Relaxed structures: R-3m RbLaO2(10-14) on I-4 Cu2ZnSnS4(001)

2 cells of RbLaO2(10-14) on 2 of Cu2ZnSnS4(001), with [20-2-1] along [110]; the film is strained by +2.5% and −2.0% in the plane and +0.1% along its normal. The learned potential PET-MAD placed the film on the substrate, for up to three pairs of terminations. DFT then relaxed up to 6 Å on each side of the interface, with the rest of the substrate held and the rest of the film rigid, and the same atoms of each slab alone.

The interface (20 Cu, 14 La, 28 O, 14 Rb, 40 S, 10 Sn and 10 Zn atoms), relaxed in r2SCAN+rVV10:
136
Lattice="5.3958 5.3958 0 -5.3958 5.3958 0 0 0 60.48" pbc="T T F"
Sn -2.011 4.812 7.831
Cu -0.123 2.827 8.75
S 1.45 4.235 8.949
S 3.944 6.588 8.95
S -1.204 6.821 9.032
S -4.053 4.078 9.051
Zn 2.673 2.724 10.122
Cu 0.039 0.102 10.222
Zn 2.616 7.963 10.206
Cu -0.026 5.345 10.283
S -1.45 4.073 11.637
S 4.023 4.155 11.567
S -3.949 6.685 11.621
S 1.371 6.588 11.656
Sn -0.009 8.102 12.947
Sn 0.007 2.693 12.963
Cu -2.689 5.389 13.005
Cu 2.738 5.356 12.999
S -3.968 4.091 14.397
S 1.427 4.091 14.397
S -1.427 6.701 14.397
S 3.968 6.701 14.397
Zn 0 0 15.697
Cu -2.698 2.698 15.697
Cu 2.698 2.698 15.697
Zn 0 5.396 15.697
S 1.305 1.427 16.997
S -1.305 3.968 16.997
S 1.305 6.823 16.997
S -1.305 9.364 16.997
Cu 0 2.698 18.389
Sn -2.698 5.396 18.389
Sn 2.698 5.396 18.389
Cu 0 8.094 18.389
S -1.27 1.393 19.782
S 1.27 4.003 19.782
S -1.27 6.789 19.782
S 1.27 9.399 19.782
Cu 0 0 21.082
Zn -2.698 2.698 21.082
Zn 2.698 2.698 21.082
Cu 0 5.396 21.082
S -1.393 4.125 22.382
S 4.003 4.125 22.382
S -4.003 6.666 22.382
S 1.393 6.666 22.382
Sn 0 2.698 23.774
Cu -2.698 5.396 23.774
Cu 2.698 5.396 23.774
Sn 0 8.094 23.774
S -3.968 4.091 25.166
S 1.427 4.091 25.166
S -1.427 6.701 25.166
S 3.968 6.701 25.166
Zn 0 0 26.466
Cu -2.698 2.698 26.466
Cu 2.698 2.698 26.466
Zn 0 5.396 26.466
S 1.305 1.427 27.766
S -1.305 3.968 27.766
S 1.305 6.823 27.766
S -1.305 9.364 27.766
Cu 0.041 2.735 29.147
Cu -0.106 7.982 29.138
Sn 2.671 5.362 29.156
Sn -2.625 5.472 29.191
S 1.135 9.475 30.359
S -1.359 1.486 30.456
S 1.323 3.957 30.602
S -1.19 6.768 30.721
Cu 5.318 5.436 31.719
Zn 2.406 8.218 31.706
Zn 2.797 2.826 32.048
Cu 0.206 5.391 32.034
S -1.387 3.936 33.037
S -3.959 6.586 33.129
S 1.628 6.744 33.305
S -1.138 9.488 33.347
Sn -1.121 1.438 33.636
Cu -3.134 4.767 34.215
O -0.911 1.61 35.646
Rb -0.331 4.82 35.874
Rb -3.147 7.54 36.007
O -3.536 4.415 36.095
La 2.064 7.402 36.303
La -0.559 9.984 36.291
O 2.445 5.003 36.677
O -0.277 7.643 36.652
O 2.083 7.343 38.667
O -0.607 10.015 38.661
Rb -0.352 2.2 38.896
Rb -3.056 4.886 38.895
La 2.314 4.86 39.002
La -0.406 7.53 39.022
O -0.13 5.101 39.264
O -2.84 7.809 39.257
O 2.188 4.724 41.441
O -0.51 7.421 41.441
La -0.271 4.974 41.695
La -2.969 7.672 41.695
Rb 2.423 7.676 41.694
Rb -0.275 10.374 41.694
O -0.035 2.525 41.946
O -2.732 5.223 41.946
O -0.395 4.839 44.13
O -3.093 7.537 44.13
La -0.156 2.392 44.385
La -2.853 5.09 44.385
Rb 2.538 5.093 44.384
Rb -0.16 7.791 44.384
O -2.617 2.64 44.636
O -5.315 5.338 44.636
O -0.28 2.256 46.82
O -2.978 4.954 46.82
Rb -0.045 5.208 47.074
Rb -2.743 7.906 47.074
La 2.658 7.902 47.075
La -0.04 10.6 47.075
O 2.894 5.453 47.326
O 0.196 8.151 47.326
O 2.557 7.806 49.508
O -0.141 10.504 49.508
Rb 0.078 2.636 49.735
Rb -2.62 5.334 49.735
La 2.829 5.382 49.804
La 0.131 8.08 49.804
O 0.349 5.597 50.048
O -2.349 8.295 50.048
O 2.687 5.234 52.16
O -0.011 7.932 52.16
La 0.164 5.418 52.349
La -2.534 8.116 52.349
O 0.518 3.065 52.475
O -2.18 5.763 52.475
Rb -2.488 2.763 52.68
Rb -5.186 5.461 52.68

The strained slab of R-3m RbLaO2(10-14) alone (14 La, 28 O and 14 Rb atoms), relaxed in r2SCAN+rVV10:
56
Lattice="5.3958 5.3958 0 -5.3958 5.3958 0 0 0 30.24" pbc="T T F"
Rb -0.489 4.77 6.881
Rb -3.187 7.468 6.88
O -0.791 1.77 7.028
O -3.488 4.468 7.029
La 2.251 7.511 7.157
La -0.447 10.209 7.157
O 2.449 5.008 7.33
O -0.249 7.706 7.33
O 2.08 7.34 9.451
O -0.618 10.037 9.451
La 2.295 4.855 9.711
La -0.403 7.553 9.711
Rb -0.37 2.195 9.779
Rb -3.067 4.893 9.779
O -0.127 5.131 9.98
O -2.825 7.829 9.98
O 2.218 4.77 12.177
O -0.48 7.468 12.177
La -0.241 5.021 12.432
La -2.939 7.718 12.432
Rb 2.453 7.722 12.431
Rb -0.245 10.42 12.431
O -0.004 2.571 12.683
O -2.702 5.269 12.683
O -0.365 4.885 14.867
O -3.063 7.583 14.867
La -0.126 2.438 15.122
La -2.823 5.136 15.122
Rb 2.568 5.139 15.121
Rb -0.13 7.837 15.121
O -2.587 2.687 15.373
O -5.285 5.385 15.373
O -0.25 2.302 17.557
O -2.948 5 17.557
Rb -0.015 5.255 17.811
La 2.688 7.949 17.811
Rb -2.713 7.953 17.811
La -0.01 10.647 17.811
O 2.924 5.5 18.063
O 0.226 8.198 18.063
O 2.587 7.852 20.245
O -0.111 10.55 20.245
Rb 0.108 2.682 20.471
Rb -2.59 5.38 20.471
La 2.859 5.428 20.541
La 0.161 8.126 20.541
O 0.379 5.643 20.784
O -2.319 8.341 20.784
O 2.717 5.28 22.897
O 0.019 7.978 22.897
La 0.194 5.464 23.086
La -2.504 8.162 23.086
O 0.548 3.111 23.211
O -2.15 5.809 23.211
Rb -2.458 2.809 23.417
Rb -5.156 5.507 23.417

The interface (20 Cu, 14 La, 28 O, 14 Rb, 40 S, 10 Sn and 10 Zn atoms), relaxed in r2SCAN+rVV10:
136
Lattice="5.3958 5.3958 0 -5.3958 5.3958 0 0 0 57.6" pbc="T T F"
Cu 2.668 2.717 6.563
Zn 0.033 10.752 6.735
S -1.291 3.991 7.123
S 1.276 6.786 7.118
S 1.306 1.464 7.518
S -1.312 9.31 7.514
Cu -0.228 2.874 8.736
Sn -2.445 5.202 8.71
Sn 2.458 5.595 8.701
Cu 0.237 7.917 8.732
S -1.304 1.371 10.107
S 1.247 4.002 10.104
S -1.238 6.794 10.11
S 1.303 9.428 10.103
Zn -2.701 2.701 11.413
Zn 2.698 2.699 11.384
Cu 0.001 5.392 11.427
Cu 5.391 5.397 11.396
S -1.393 4.125 12.703
S 4.003 4.125 12.703
S -4.003 6.666 12.703
S 1.393 6.666 12.703
Sn 0 2.698 14.096
Cu -2.698 5.396 14.096
Cu 2.698 5.396 14.096
Sn 0 8.094 14.096
S -3.968 4.091 15.488
S 1.427 4.091 15.488
S -1.427 6.701 15.488
S 3.968 6.701 15.488
Zn 0 0 16.788
Cu -2.698 2.698 16.788
Cu 2.698 2.698 16.788
Zn 0 5.396 16.788
S 1.305 1.427 18.088
S -1.305 3.968 18.088
S 1.305 6.823 18.088
S -1.305 9.364 18.088
Cu 0 2.698 19.48
Sn -2.698 5.396 19.48
Sn 2.698 5.396 19.48
Cu 0 8.094 19.48
S -1.27 1.393 20.873
S 1.27 4.003 20.873
S -1.27 6.789 20.873
S 1.27 9.399 20.873
Cu 0 0 22.173
Zn -2.698 2.698 22.173
Zn 2.698 2.698 22.173
Cu 0 5.396 22.173
S -1.393 4.125 23.472
S 4.003 4.125 23.472
S -4.003 6.666 23.472
S 1.393 6.666 23.472
Sn 0 2.698 24.865
Cu -2.698 5.396 24.865
Cu 2.698 5.396 24.865
Sn 0 8.094 24.865
S -3.968 4.091 26.257
S 1.427 4.091 26.257
S -1.427 6.701 26.257
S 3.968 6.701 26.257
Zn 0.001 0.006 27.562
Cu -2.695 2.699 27.561
Cu 2.693 2.695 27.553
Zn -0.002 5.39 27.559
S -1.289 9.337 28.843
S 1.263 1.479 28.862
S -1.29 3.947 28.875
S 1.302 6.829 28.858
Sn 2.659 5.33 30.214
Sn -2.664 5.468 30.183
Cu -0.003 8.06 30.28
Cu -0.002 2.745 30.366
S -1.279 1.286 31.649
S 1.206 9.546 31.572
S 1.412 3.94 31.739
S -1.365 6.843 31.658
Zn 2.626 8.127 32.534
Cu -0.028 5.386 32.628
Rb -0.341 8.37 34.349
Rb -2.986 5.703 34.361
O 2.698 8.031 34.415
O 0.038 5.299 34.594
La -0.166 2.849 34.717
La 2.491 5.498 34.689
O 2.185 3.146 35.056
O 4.868 5.872 35.051
O -0.162 2.802 37.023
O 2.543 5.493 37.018
Rb -0.403 5.751 37.318
Rb 2.274 8.458 37.259
La 2.332 3.012 37.402
La 5.02 5.711 37.384
O -3.346 5.988 37.659
O -0.646 8.683 37.656
O 2.426 2.904 39.832
O 5.124 5.602 39.832
Rb -0.506 3.159 40.086
La -3.209 5.853 40.086
Rb 2.191 5.856 40.086
La -0.511 8.551 40.086
O -0.747 6.101 40.338
O 1.951 8.799 40.338
O -3.085 5.717 42.522
O -0.387 8.415 42.522
Rb 2.076 3.274 42.775
La -0.626 5.968 42.776
Rb 4.774 5.972 42.775
La 2.072 8.666 42.776
O -0.862 3.519 43.028
O 1.835 6.216 43.028
O -0.502 5.832 45.212
O 2.196 8.53 45.212
La -0.741 3.385 45.466
Rb -3.435 6.087 45.465
La 1.956 6.083 45.466
Rb -0.737 8.785 45.465
O 1.72 3.634 45.718
O 4.418 6.332 45.718
O -0.64 3.288 47.899
O 2.057 5.986 47.899
Rb -0.859 6.212 48.126
Rb 1.838 8.91 48.126
La 1.785 3.562 48.195
La 4.483 6.26 48.195
O -3.828 6.475 48.439
O -1.131 9.173 48.439
O 1.927 3.414 50.552
O 4.625 6.112 50.552
La -3.644 6.297 50.741
La -0.946 8.994 50.741
O -1.3 6.641 50.866
O 1.398 9.339 50.866
Rb -0.991 3.641 51.072
Rb 1.707 6.339 51.072
